Relaxed structures from a DFT study of Pt on Mo's site in free-standing monolayer 2H-MoTe2

They can include metastable forms and reference structures, such as a clean host or a free molecule. Learned potentials proposed many of the starting structures, and made any amorphous part.

A slab (Mo35PtTe72, charge -1, net moment 5 μB), relaxed in r2SCAN+rVV10:
108
Lattice="21.2375 0 0 -10.6187 18.3922 0 0 0 20" pbc="T T F"
Te 3.545 2.047 8.132
Te -0.059 2.252 8.089
Te -1.79 5.249 8.067
Te 1.779 5.201 8.11
Te -6.968 14.217 8.067
Te -8.698 17.215 8.089
Te -5.225 17.332 8.11
Te 7.097 2.041 8.156
Te 10.632 2.044 8.177
Te 14.17 2.017 8.213
Te 5.316 5.126 8.156
Te 8.859 5.115 8.176
Te 12.4 5.102 8.196
Te 15.936 5.101 8.194
Te -3.547 8.201 8.177
Te 0.007 8.223 8.17
Te 3.55 8.204 8.165
Te 7.087 8.186 8.178
Te 10.619 8.187 8.196
Te 14.156 8.173 8.178
Te -5.29 11.219 8.177
Te -1.754 11.249 8.165
Te 5.307 11.244 8.205
Te 1.773 11.256 8.176
Te 8.832 11.263 8.213
Te 12.386 11.251 8.195
Te -3.494 14.287 8.17
Te 0.016 14.3 8.176
Te 3.532 14.301 8.232
Te 7.013 14.303 8.177
Te 5.274 17.314 8.177
Te -1.739 17.365 8.165
Te 1.772 17.366 8.205
Te 17.713 1.973 8.277
Te 10.565 14.353 8.277
Te 9.008 17.462 8.65
Pt 0.626 0.361 9.764
Mo 5.316 3.069 9.926
Mo 1.764 3.182 9.888
Mo -1.814 3.339 9.931
Mo -0.011 6.166 9.94
Mo 3.535 6.156 9.946
Mo -8.634 15.151 9.931
Mo -5.284 15.3 9.94
Mo -6.981 18.329 9.888
Mo -3.52 18.375 9.946
Mo 10.612 0.008 9.979
Mo 8.855 3.063 9.963
Mo 12.388 3.051 9.987
Mo 15.912 3.076 9.998
Mo 7.08 6.137 9.963
Mo 10.622 6.133 9.977
Mo 14.17 6.143 9.981
Mo -3.515 6.161 9.969
Mo -1.769 9.224 9.967
Mo 1.782 9.219 9.967
Mo 5.313 9.186 9.979
Mo 8.836 9.202 9.988
Mo 12.405 9.2 9.981
Mo 15.923 9.193 9.975
Mo -3.516 12.248 9.967
Mo 3.521 12.24 9.999
Mo 10.62 12.242 9.999
Mo -7.04 12.267 9.969
Mo 0 12.262 9.978
Mo 7.043 12.277 10.015
Mo -1.744 15.326 9.967
Mo 1.742 15.321 9.998
Mo 5.289 15.315 10.048
Mo 3.535 18.353 10.015
Mo 8.639 15.179 10.095
Mo 6.846 18.284 10.095
Te -0.06 2.089 11.606
Te -8.84 17.295 11.606
Te 3.51 2.027 11.667
Te 7.064 2.04 11.733
Te 17.747 2.061 11.739
Te 1.767 5.136 11.74
Te 5.298 5.098 11.733
Te 0.008 8.195 11.746
Te -3.518 14.302 11.746
Te 10.658 14.339 11.739
Te -5.287 17.354 11.74
Te 10.608 2.049 11.775
Te 14.159 2.039 11.788
Te 8.844 5.106 11.758
Te 12.395 5.11 11.768
Te 15.945 5.126 11.771
Te -1.757 5.219 11.825
Te -3.537 8.196 11.764
Te 3.537 8.17 11.763
Te 7.078 8.162 11.775
Te 10.623 8.18 11.768
Te 14.162 8.176 11.781
Te -5.289 11.231 11.765
Te -1.764 11.243 11.776
Te 1.753 11.231 11.786
Te 5.288 11.208 11.79
Te 8.846 11.243 11.788
Te 12.411 11.246 11.771
Te -6.977 14.261 11.825
Te -0.015 14.295 11.786
Te 3.489 14.276 11.798
Te -1.775 17.37 11.763
Te 1.731 17.368 11.79
Te 6.965 14.226 11.933
Te 5.183 17.311 11.933
Te 8.665 17.264 11.877

A slab (Mo35PtTe72, charge -1, net moment 1 μB), relaxed in HSE06:
108
Lattice="21.0747 0 0 -10.5374 18.2512 0 0 0 20" pbc="T T F"
Te 3.514 2.031 8.136
Te -0.055 2.268 8.091
Te -1.779 5.226 8.067
Te 1.766 5.181 8.116
Te -6.936 14.109 8.1
Te -8.636 17.068 8.108
Te -5.19 17.201 8.116
Te 7.04 2.021 8.168
Te 10.549 2.026 8.184
Te 14.062 2 8.22
Te 5.27 5.087 8.164
Te 8.788 5.071 8.185
Te 12.305 5.058 8.207
Te 15.816 5.063 8.202
Te -3.523 8.147 8.188
Te 3.522 8.149 8.173
Te 7.028 8.117 8.188
Te 10.536 8.114 8.201
Te 14.048 8.106 8.188
Te 0.005 8.171 8.177
Te -5.249 11.133 8.181
Te 12.295 11.15 8.212
Te -1.743 11.17 8.176
Te 1.758 11.176 8.187
Te 5.261 11.157 8.204
Te 8.759 11.16 8.227
Te -3.479 14.181 8.187
Te 0.014 14.195 8.185
Te 3.513 14.193 8.243
Te 6.983 14.198 8.217
Te -1.728 17.231 8.174
Te 1.761 17.233 8.216
Te 5.244 17.184 8.182
Te 17.581 1.956 8.294
Te 10.481 14.189 8.255
Te 8.975 17.346 8.639
Pt 0.614 0.373 9.74
Mo 5.267 3.044 9.925
Mo 1.755 3.175 9.883
Mo -1.799 3.337 9.93
Mo -0.014 6.131 9.94
Mo 3.506 6.12 9.947
Mo -8.633 15.015 9.942
Mo -5.257 15.198 9.946
Mo -6.933 18.187 9.888
Mo -3.499 18.228 9.949
Mo 10.528 0.009 9.98
Mo 8.787 3.036 9.964
Mo 12.291 3.021 9.989
Mo 15.786 3.055 9.999
Mo -3.49 6.122 9.969
Mo 7.021 6.083 9.964
Mo 10.538 6.08 9.979
Mo 14.065 6.092 9.982
Mo 5.269 9.121 9.98
Mo 8.77 9.114 9.99
Mo 12.305 9.111 9.984
Mo 15.798 9.129 9.979
Mo -1.756 9.16 9.969
Mo 1.767 9.154 9.969
Mo 3.498 12.145 10
Mo 10.537 12.135 10.004
Mo -6.975 12.159 9.975
Mo -3.496 12.152 9.971
Mo -0.002 12.176 9.98
Mo 6.975 12.164 10.016
Mo -1.732 15.211 9.971
Mo 1.731 15.202 10
Mo 5.252 15.209 10.049
Mo 3.516 18.213 10.015
Mo 8.653 15.06 10.105
Mo 6.807 18.135 10.1
Te -0.06 2.089 11.588
Te -8.789 17.168 11.588
Te 3.474 2.013 11.656
Te 7.004 2.023 11.725
Te 17.616 2.053 11.728
Te 1.75 5.108 11.732
Te 5.251 5.056 11.727
Te 0.007 8.14 11.741
Te -3.501 14.196 11.737
Te -5.258 17.226 11.74
Te 10.524 2.031 11.771
Te 14.051 2.022 11.782
Te 8.773 5.062 11.752
Te 12.3 5.065 11.76
Te 15.825 5.087 11.766
Te -1.745 5.193 11.823
Te -3.511 8.14 11.759
Te 3.509 8.114 11.758
Te 7.018 8.093 11.767
Te 10.539 8.104 11.767
Te 14.054 8.107 11.776
Te -5.246 11.142 11.77
Te 5.242 11.119 11.792
Te 8.769 11.138 11.779
Te 12.322 11.141 11.763
Te -1.752 11.163 11.772
Te 1.739 11.151 11.779
Te -6.941 14.152 11.807
Te -0.016 14.191 11.782
Te 3.469 14.168 11.791
Te 10.584 14.165 11.781
Te -1.763 17.238 11.759
Te 1.72 17.236 11.78
Te 6.929 14.113 11.898
Te 8.609 17.123 11.864
Te 5.149 17.181 11.933

A slab (Mo35PtTe72, charge -1, net moment 3 μB), relaxed in HSE06:
108
Lattice="21.0747 0 0 -10.5374 18.2512 0 0 0 20" pbc="T T F"
Te 3.531 2.035 8.048
Te -0.057 2.274 7.994
Te -1.786 5.226 8.008
Te 1.767 5.193 8.04
Te -8.594 17.056 7.968
Te -5.169 17.197 8.041
Te 7.057 2.021 8.1
Te 10.562 2.022 8.138
Te 5.278 5.095 8.099
Te 8.798 5.072 8.132
Te -3.531 8.147 8.146
Te 7.035 8.125 8.144
Te 14.046 8.105 8.148
Te 0.001 8.177 8.121
Te 3.527 8.159 8.116
Te -5.261 11.137 8.137
Te -1.75 11.171 8.127
Te 1.76 11.183 8.142
Te -6.962 14.114 8.068
Te -3.482 14.176 8.129
Te 0.017 14.194 8.141
Te -1.717 17.227 8.117
Te 14.07 1.996 8.178
Te 12.312 5.056 8.166
Te 15.816 5.053 8.163
Te 10.54 8.11 8.155
Te 12.279 11.15 8.174
Te 5.267 11.17 8.159
Te 8.765 11.157 8.175
Te 3.52 14.195 8.194
Te 7.016 14.22 8.227
Te 10.464 14.202 8.195
Te 1.767 17.225 8.168
Te 5.256 17.184 8.166
Te 17.576 1.932 8.262
Te 8.971 17.362 8.581
Pt 0.646 0.351 9.594
Mo 5.276 3.041 9.847
Mo 1.76 3.171 9.786
Mo -6.933 18.181 9.792
Mo 10.53 0 9.931
Mo 8.792 3.035 9.908
Mo 12.298 3.019 9.946
Mo -1.792 3.324 9.861
Mo -3.488 6.117 9.922
Mo -0.013 6.129 9.874
Mo 3.507 6.119 9.88
Mo 7.026 6.081 9.907
Mo 10.541 6.079 9.935
Mo 14.069 6.092 9.943
Mo 5.269 9.129 9.93
Mo 8.784 9.12 9.946
Mo 12.3 9.11 9.944
Mo 15.79 9.136 9.937
Mo -1.76 9.162 9.92
Mo 1.768 9.153 9.914
Mo -6.994 12.164 9.929
Mo -3.505 12.155 9.922
Mo -0.009 12.173 9.933
Mo 12.37 15.055 9.875
Mo -5.262 15.204 9.881
Mo -1.742 15.212 9.917
Mo -3.493 18.23 9.883
Mo 15.79 3.049 9.965
Mo 6.998 12.147 9.972
Mo 3.501 12.154 9.956
Mo 10.522 12.158 9.966
Mo 1.737 15.197 9.957
Mo 5.239 15.198 10.022
Mo 3.502 18.213 9.974
Mo 8.726 15.119 10.096
Mo 6.836 18.116 10.091
Te -0.055 2.015 11.465
Te -8.81 17.2 11.503
Te 3.471 2.008 11.564
Te 7.001 2.023 11.66
Te 10.525 2.026 11.719
Te 14.054 2.016 11.746
Te 17.637 2.044 11.686
Te 5.249 5.049 11.658
Te 1.749 5.087 11.655
Te 8.772 5.057 11.702
Te 12.303 5.062 11.718
Te 15.833 5.084 11.726
Te -3.511 8.137 11.71
Te 0.008 8.132 11.683
Te 3.509 8.107 11.7
Te 7.019 8.091 11.712
Te 10.54 8.098 11.729
Te 14.054 8.108 11.737
Te 1.738 11.148 11.727
Te 5.247 11.126 11.747
Te 8.772 11.135 11.749
Te 12.311 11.144 11.72
Te -5.257 11.153 11.725
Te -1.759 11.163 11.724
Te -6.968 14.181 11.722
Te -3.513 14.202 11.684
Te -0.023 14.19 11.73
Te -5.267 17.238 11.664
Te -1.769 17.239 11.704
Te 1.717 17.229 11.74
Te -1.732 5.175 11.761
Te 6.961 14.132 11.836
Te 3.465 14.162 11.763
Te 10.59 14.179 11.767
Te 5.142 17.18 11.888
Te 8.54 17.091 12.032

A slab (Mo35PtTe72, charge -1, net moment 5 μB), relaxed in HSE06:
108
Lattice="21.0747 0 0 -10.5374 18.2512 0 0 0 20" pbc="T T F"
Te 3.514 2.029 8.147
Te -0.061 2.243 8.108
Te -1.779 5.217 8.073
Te 1.764 5.168 8.118
Te -6.908 14.102 8.073
Te -8.626 17.076 8.108
Te -5.181 17.195 8.119
Te 7.041 2.023 8.166
Te 10.547 2.028 8.185
Te 14.057 2 8.221
Te 5.272 5.087 8.166
Te 8.788 5.074 8.185
Te 12.302 5.062 8.206
Te 15.812 5.065 8.204
Te -3.522 8.141 8.187
Te 3.522 8.143 8.174
Te 7.03 8.12 8.185
Te 10.535 8.123 8.206
Te 14.046 8.109 8.186
Te 0.006 8.162 8.18
Te -5.248 11.13 8.187
Te -1.741 11.162 8.174
Te 1.758 11.169 8.185
Te 5.263 11.155 8.212
Te 8.76 11.174 8.221
Te 12.293 11.161 8.204
Te -3.466 14.175 8.18
Te 0.014 14.189 8.185
Te 3.502 14.189 8.239
Te 6.953 14.188 8.179
Te -1.725 17.23 8.174
Te 1.755 17.231 8.212
Te 5.227 17.179 8.179
Te 17.57 1.962 8.289
Te 10.484 14.235 8.288
Te 8.945 17.332 8.657
Pt 0.623 0.359 9.773
Mo 5.274 3.045 9.929
Mo 1.748 3.169 9.894
Mo -1.805 3.328 9.935
Mo -0.011 6.123 9.944
Mo 3.505 6.112 9.948
Mo -8.558 15.023 9.935
Mo -5.24 15.18 9.944
Mo -6.92 18.181 9.894
Mo -3.492 18.23 9.948
Mo 10.528 0.008 9.98
Mo 8.785 3.038 9.964
Mo 12.288 3.025 9.989
Mo 15.78 3.057 10
Mo -3.49 6.12 9.971
Mo 7.024 6.089 9.964
Mo 10.537 6.084 9.979
Mo 14.059 6.098 9.983
Mo 1.768 9.15 9.969
Mo 5.271 9.114 9.98
Mo 8.764 9.129 9.989
Mo 12.31 9.127 9.983
Mo 15.799 9.121 9.978
Mo -1.757 9.154 9.969
Mo 3.492 12.145 9.999
Mo 10.537 12.137 10
Mo -6.983 12.168 9.971
Mo -3.488 12.152 9.97
Mo 0 12.167 9.98
Mo 6.984 12.181 10.015
Mo -1.729 15.207 9.969
Mo 1.726 15.202 9.999
Mo 5.244 15.195 10.046
Mo 3.504 18.21 10.015
Mo 8.564 15.054 10.091
Mo 6.782 18.141 10.091
Te -0.058 2.086 11.605
Te -8.76 17.157 11.604
Te 3.482 2.01 11.661
Te 7.008 2.022 11.728
Te 17.605 2.049 11.729
Te 1.752 5.105 11.739
Te 5.255 5.058 11.728
Te 0.007 8.135 11.741
Te -3.489 14.19 11.741
Te 10.577 14.222 11.728
Te -5.241 17.216 11.739
Te 10.523 2.032 11.771
Te 14.046 2.021 11.782
Te 8.774 5.066 11.753
Te 12.297 5.069 11.761
Te 15.82 5.089 11.766
Te -1.746 5.187 11.826
Te -3.512 8.136 11.761
Te 3.509 8.11 11.758
Te 7.021 8.098 11.771
Te 10.539 8.115 11.761
Te 14.051 8.112 11.778
Te -5.247 11.142 11.761
Te 1.739 11.146 11.781
Te 5.245 11.12 11.784
Te -1.75 11.157 11.772
Te 8.773 11.154 11.782
Te 12.317 11.156 11.765
Te -6.919 14.145 11.826
Te -0.015 14.184 11.781
Te 3.46 14.165 11.791
Te -1.76 17.236 11.758
Te 1.715 17.233 11.784
Te 6.907 14.115 11.927
Te 8.604 17.135 11.86
Te 5.14 17.176 11.927

A slab (Mo35PtTe72, charge -1, net moment 3 μB), relaxed in HSE06:
108
Lattice="21.0747 0 0 -10.5374 18.2512 0 0 0 20" pbc="T T F"
Te 3.519 2.032 8.125
Te -0.062 2.257 8.086
Te -1.781 5.219 8.062
Te 1.766 5.174 8.107
Te -6.908 14.099 8.062
Te -8.615 17.069 8.086
Te -5.173 17.194 8.107
Te 7.045 2.022 8.159
Te 10.55 2.028 8.183
Te 14.058 2 8.222
Te 5.274 5.09 8.159
Te 8.79 5.075 8.179
Te 12.304 5.062 8.204
Te 15.812 5.063 8.203
Te -3.522 8.142 8.182
Te 3.524 8.147 8.166
Te 7.032 8.123 8.182
Te 10.536 8.124 8.204
Te 14.046 8.109 8.183
Te 0.007 8.165 8.174
Te -5.247 11.13 8.182
Te -1.739 11.163 8.169
Te 1.761 11.172 8.183
Te 5.265 11.159 8.213
Te 8.762 11.175 8.222
Te 12.291 11.162 8.203
Te -3.463 14.175 8.174
Te 0.018 14.19 8.183
Te 3.507 14.192 8.244
Te 6.96 14.196 8.196
Te -1.72 17.23 8.166
Te 1.759 17.231 8.213
Te 5.237 17.181 8.196
Te 17.571 1.953 8.297
Te 10.477 14.24 8.297
Te 8.955 17.338 8.669
Pt 0.619 0.358 9.725
Mo 5.272 3.044 9.915
Mo 1.752 3.168 9.872
Mo -1.806 3.334 9.927
Mo -0.012 6.122 9.934
Mo 3.505 6.116 9.94
Mo -8.553 15.02 9.927
Mo -5.242 15.18 9.934
Mo -6.918 18.185 9.872
Mo -3.488 18.228 9.94
Mo 10.528 0.008 9.977
Mo 8.786 3.04 9.958
Mo 12.289 3.026 9.988
Mo 15.781 3.056 10.002
Mo -3.488 6.12 9.967
Mo 7.026 6.089 9.958
Mo 10.537 6.083 9.976
Mo 14.06 6.098 9.981
Mo 5.271 9.113 9.977
Mo 8.765 9.13 9.988
Mo 12.311 9.127 9.98
Mo 15.799 9.121 9.975
Mo -1.757 9.156 9.964
Mo 1.771 9.15 9.964
Mo 3.492 12.146 10.001
Mo 10.537 12.138 10.002
Mo -6.982 12.17 9.967
Mo -3.487 12.152 9.964
Mo 0 12.167 9.977
Mo 6.987 12.178 10.019
Mo -1.728 15.209 9.964
Mo 1.728 15.202 10.001
Mo 3.503 18.213 10.019
Mo 8.569 15.058 10.116
Mo 5.243 15.194 10.058
Mo 6.787 18.144 10.116
Te 3.478 2.008 11.642
Te -0.061 2.073 11.573
Te -8.773 17.162 11.573
Te 7.005 2.022 11.717
Te 17.61 2.061 11.736
Te 1.751 5.098 11.724
Te 5.254 5.055 11.717
Te 8.773 5.065 11.749
Te 0.008 8.133 11.733
Te -3.49 14.192 11.733
Te 10.589 14.22 11.736
Te -5.247 17.219 11.724
Te 10.521 2.033 11.766
Te 14.045 2.025 11.785
Te 12.297 5.071 11.759
Te 15.822 5.092 11.763
Te -1.743 5.188 11.82
Te -3.51 8.137 11.756
Te 3.509 8.107 11.754
Te 7.021 8.095 11.766
Te 10.54 8.114 11.759
Te 14.053 8.113 11.775
Te -5.246 11.143 11.756
Te 1.738 11.144 11.779
Te 5.244 11.116 11.784
Te -1.751 11.157 11.768
Te 8.776 11.15 11.785
Te 12.321 11.156 11.763
Te -6.916 14.148 11.821
Te -0.018 14.184 11.779
Te 3.456 14.163 11.798
Te -1.762 17.236 11.754
Te 1.711 17.235 11.784
Te 6.903 14.103 11.938
Te 8.566 17.113 11.893
Te 5.127 17.177 11.938

A slab (Mo35PtTe72, charge -2, net moment 2 μB), relaxed in r2SCAN+rVV10:
108
Lattice="21.2375 0 0 -10.6187 18.3922 0 0 0 20" pbc="T T F"
Te 3.551 2.052 8.041
Te -0.082 2.272 7.981
Te -1.807 5.214 8.045
Te 1.778 5.203 8.036
Te -6.956 14.203 8.004
Te -8.639 17.193 7.961
Te -5.187 17.318 8.031
Te 7.106 2.037 8.094
Te 10.637 2.042 8.139
Te 5.316 5.137 8.097
Te 8.86 5.122 8.129
Te -3.548 8.198 8.13
Te 0 8.21 8.127
Te 3.549 8.209 8.113
Te 7.088 8.201 8.134
Te 14.153 8.18 8.143
Te -5.286 11.212 8.136
Te -1.749 11.239 8.12
Te 1.778 11.255 8.135
Te -3.479 14.274 8.114
Te 0.028 14.292 8.135
Te -1.719 17.356 8.11
Te 14.158 2.021 8.178
Te 17.662 1.976 8.198
Te 12.395 5.111 8.152
Te 15.928 5.104 8.169
Te 10.618 8.199 8.158
Te 5.306 11.258 8.163
Te 8.837 11.282 8.173
Te 12.378 11.265 8.156
Te 3.542 14.311 8.191
Te 7.035 14.334 8.17
Te 5.316 17.345 8.213
Te 1.78 17.356 8.152
Te 10.544 14.387 8.251
Te 9.067 17.505 8.603
Pt 0.681 0.367 9.593
Mo 5.312 3.066 9.848
Mo 1.754 3.173 9.794
Mo -6.956 18.325 9.782
Mo 8.848 3.066 9.909
Mo 12.382 3.068 9.947
Mo -1.882 3.259 9.879
Mo -0.003 6.137 9.882
Mo 7.079 6.143 9.909
Mo 10.619 6.139 9.935
Mo -3.514 6.176 9.929
Mo 3.525 6.154 9.886
Mo 14.154 6.15 9.943
Mo -5.306 9.19 9.937
Mo -1.777 9.217 9.923
Mo 1.781 9.212 9.919
Mo 5.306 9.192 9.932
Mo 8.837 9.216 9.946
Mo 12.404 9.215 9.942
Mo -3.508 12.243 9.92
Mo -7.035 12.269 9.921
Mo 0.001 12.251 9.934
Mo -8.621 15.162 9.856
Mo -5.272 15.293 9.873
Mo -1.739 15.321 9.916
Mo -3.505 18.366 9.882
Mo 0.003 18.385 9.932
Mo 15.909 3.068 9.966
Mo 3.518 12.249 9.958
Mo 7.044 12.276 9.974
Mo 10.62 12.262 9.964
Mo 1.747 15.322 9.958
Mo 5.287 15.304 10.025
Mo 3.501 18.358 9.975
Mo 8.649 15.253 10.095
Mo 6.947 18.377 10.09
Te -0.079 1.998 11.475
Te -8.865 17.321 11.479
Te 3.499 2.012 11.571
Te 7.051 2.035 11.665
Te 10.599 2.046 11.72
Te 14.143 2.04 11.75
Te 1.762 5.097 11.672
Te 5.29 5.087 11.665
Te 8.836 5.107 11.707
Te 12.385 5.117 11.733
Te 15.939 5.135 11.724
Te -1.754 5.178 11.747
Te -3.533 8.194 11.733
Te 0.006 8.17 11.688
Te 3.534 8.16 11.71
Te 7.074 8.167 11.724
Te 10.619 8.19 11.724
Te 14.159 8.185 11.74
Te -5.286 11.235 11.719
Te -1.762 11.236 11.732
Te 1.754 11.223 11.739
Te 5.286 11.214 11.747
Te 8.847 11.258 11.749
Te 12.414 11.264 11.73
Te -3.517 14.302 11.691
Te -0.015 14.289 11.737
Te 10.673 14.379 11.697
Te -5.293 17.355 11.661
Te -1.774 17.366 11.71
Te 17.706 2.097 11.761
Te -6.975 14.277 11.761
Te 3.487 14.279 11.77
Te 1.731 17.36 11.76
Te 6.974 14.234 11.892
Te 5.217 17.34 11.853
Te 8.61 17.255 12.039

A slab (Mo35PtTe72, charge -2, net moment 4 μB), relaxed in r2SCAN+rVV10:
108
Lattice="21.2375 0 0 -10.6187 18.3922 0 0 0 20" pbc="T T F"
Te -0.063 2.289 7.947
Te -8.669 17.193 7.947
Te 3.556 2.053 8.011
Te 1.78 5.223 8.014
Te -1.8 5.258 7.989
Te -6.966 14.205 7.989
Te -5.205 17.323 8.013
Te 7.111 2.039 8.071
Te 10.648 2.042 8.119
Te 5.322 5.139 8.071
Te 8.869 5.121 8.108
Te 12.408 5.102 8.144
Te 15.94 5.088 8.147
Te -3.553 8.201 8.119
Te 0.003 8.233 8.096
Te 3.553 8.218 8.089
Te 7.092 8.2 8.119
Te 10.623 8.195 8.144
Te 14.155 8.173 8.127
Te -5.293 11.215 8.118
Te -1.756 11.247 8.099
Te 1.774 11.262 8.118
Te 5.304 11.256 8.15
Te 12.376 11.26 8.147
Te -3.488 14.279 8.097
Te 0.021 14.297 8.118
Te -1.725 17.36 8.089
Te 1.782 17.358 8.15
Te 17.719 1.931 8.25
Te 14.184 2.012 8.164
Te 8.834 11.277 8.164
Te 3.533 14.301 8.179
Te 7.025 14.325 8.178
Te 10.532 14.379 8.25
Te 5.3 17.314 8.178
Te 9.043 17.482 8.608
Pt 0.654 0.379 9.573
Mo 5.314 3.068 9.822
Mo 1.77 3.183 9.761
Mo -1.804 3.342 9.845
Mo -8.628 15.159 9.845
Mo -6.978 18.333 9.761
Mo 10.612 -0.001 9.915
Mo 8.858 3.066 9.888
Mo 12.398 3.052 9.933
Mo 7.084 6.138 9.888
Mo 10.625 6.134 9.919
Mo 14.175 6.143 9.929
Mo -3.511 6.162 9.908
Mo -0.013 6.17 9.854
Mo 3.534 6.165 9.858
Mo -1.771 9.225 9.902
Mo 1.782 9.217 9.897
Mo 5.305 9.19 9.915
Mo 8.842 9.211 9.933
Mo 12.408 9.204 9.929
Mo 15.924 9.194 9.921
Mo -3.515 12.246 9.902
Mo 3.513 12.244 9.947
Mo -7.037 12.271 9.908
Mo -0.008 12.257 9.916
Mo -5.282 15.297 9.854
Mo -1.746 15.327 9.897
Mo 1.741 15.313 9.947
Mo -3.513 18.371 9.858
Mo 15.921 3.069 9.958
Mo 7.037 12.26 9.969
Mo 10.618 12.253 9.958
Mo 5.255 15.296 10.026
Mo 3.518 18.357 9.969
Mo 8.642 15.235 10.104
Mo 6.897 18.259 10.104
Te -0.059 2.03 11.457
Te 3.499 2.02 11.548
Te -8.892 17.326 11.457
Te 7.052 2.038 11.641
Te 1.764 5.114 11.636
Te 5.291 5.088 11.641
Te -5.308 17.363 11.636
Te 10.604 2.047 11.705
Te 14.164 2.037 11.743
Te 17.779 2.063 11.692
Te 8.84 5.103 11.689
Te 12.397 5.11 11.711
Te 15.956 5.126 11.717
Te -1.741 5.209 11.748
Te -3.532 8.195 11.704
Te 0.01 8.186 11.671
Te 3.533 8.161 11.691
Te 7.074 8.16 11.705
Te 10.623 8.181 11.712
Te 14.165 8.178 11.728
Te -5.288 11.236 11.704
Te -1.769 11.24 11.714
Te 1.744 11.222 11.722
Te 5.278 11.202 11.738
Te 8.846 11.247 11.743
Te 12.417 11.256 11.717
Te -6.978 14.28 11.748
Te -3.525 14.308 11.67
Te -0.028 14.292 11.722
Te 10.675 14.366 11.693
Te -1.785 17.371 11.691
Te 1.721 17.362 11.738
Te 3.466 14.262 11.767
Te 6.954 14.214 11.887
Te 5.168 17.308 11.887
Te 8.587 17.218 12.053

A slab (Mo35PtTe72, charge -2), relaxed in r2SCAN+rVV10:
108
Lattice="21.2375 0 0 -10.6187 18.3922 0 0 0 20" pbc="T T F"
Te -0.088 2.303 7.996
Te 1.779 5.221 8.043
Te -8.667 17.163 7.997
Te -5.207 17.321 8.043
Te 3.532 2.038 8.071
Te 7.092 2.027 8.117
Te 5.303 5.127 8.117
Te 8.849 5.108 8.147
Te -1.81 5.208 8.072
Te -3.548 8.205 8.142
Te -0.003 8.216 8.144
Te 3.548 8.216 8.133
Te -5.286 11.216 8.142
Te -1.752 11.249 8.14
Te -7.013 14.22 8.072
Te -3.505 14.281 8.145
Te -1.729 17.356 8.133
Te 10.629 2.035 8.154
Te 14.149 2.023 8.182
Te 17.649 1.996 8.166
Te 12.389 5.104 8.162
Te 15.928 5.105 8.181
Te 7.077 8.186 8.153
Te 10.615 8.176 8.161
Te 14.156 8.172 8.158
Te 8.827 11.241 8.181
Te 12.386 11.241 8.181
Te 1.782 11.265 8.152
Te 5.307 11.261 8.161
Te 0.029 14.302 8.153
Te 3.57 14.322 8.202
Te 7.104 14.341 8.223
Te 10.554 14.286 8.165
Te 1.789 17.357 8.162
Te 5.355 17.372 8.224
Te 9.123 17.528 8.593
Pt 0.702 0.405 9.596
Mo 1.742 3.206 9.81
Mo -6.97 18.297 9.81
Mo 5.298 3.058 9.87
Mo 8.841 3.053 9.928
Mo 19.303 3.227 9.891
Mo 0.002 6.14 9.898
Mo 7.065 6.128 9.927
Mo 10.614 6.127 9.948
Mo -3.515 6.185 9.941
Mo 3.519 6.158 9.905
Mo -1.779 9.222 9.939
Mo 1.779 9.218 9.935
Mo 5.304 9.207 9.947
Mo -3.522 12.238 9.939
Mo -7.018 12.255 9.94
Mo 0.004 12.263 9.949
Mo 12.446 15.102 9.891
Mo -5.301 15.323 9.898
Mo -1.745 15.322 9.935
Mo -3.525 18.358 9.906
Mo 0.007 18.381 9.947
Mo 12.377 3.064 9.958
Mo 15.914 3.053 9.969
Mo 14.149 6.139 9.953
Mo -5.304 9.198 9.95
Mo 8.843 9.185 9.957
Mo 12.392 9.183 9.953
Mo 3.537 12.255 9.968
Mo 7.044 12.254 9.977
Mo 10.601 12.255 9.968
Mo 1.764 15.326 9.968
Mo 5.326 15.335 10.02
Mo 3.517 18.364 9.978
Mo 17.628 0.052 10.074
Mo 8.859 15.239 10.073
Te -0.09 2.014 11.475
Te -8.92 17.306 11.475
Te 3.474 2.005 11.584
Te 7.04 2.029 11.686
Te 10.599 2.039 11.735
Te 1.757 5.111 11.701
Te 5.278 5.081 11.687
Te 8.828 5.096 11.722
Te 12.382 5.109 11.745
Te 15.938 5.128 11.727
Te -1.761 5.169 11.744
Te -3.534 8.198 11.748
Te 0.003 8.176 11.703
Te 3.534 8.17 11.725
Te 7.066 8.158 11.735
Te 10.616 8.168 11.745
Te 14.16 8.175 11.748
Te -5.286 11.232 11.748
Te -1.761 11.244 11.747
Te 1.764 11.237 11.749
Te 12.411 11.238 11.726
Te -7.023 14.281 11.744
Te -3.536 14.306 11.703
Te -0.005 14.3 11.75
Te -5.313 17.358 11.702
Te -1.775 17.366 11.726
Te 14.141 2.038 11.756
Te 17.687 2.104 11.788
Te 5.295 11.227 11.767
Te 8.836 11.226 11.755
Te 3.529 14.298 11.768
Te 7.066 14.278 11.83
Te 10.665 14.265 11.788
Te 1.753 17.362 11.767
Te 5.28 17.37 11.831
Te 8.685 17.274 12.004
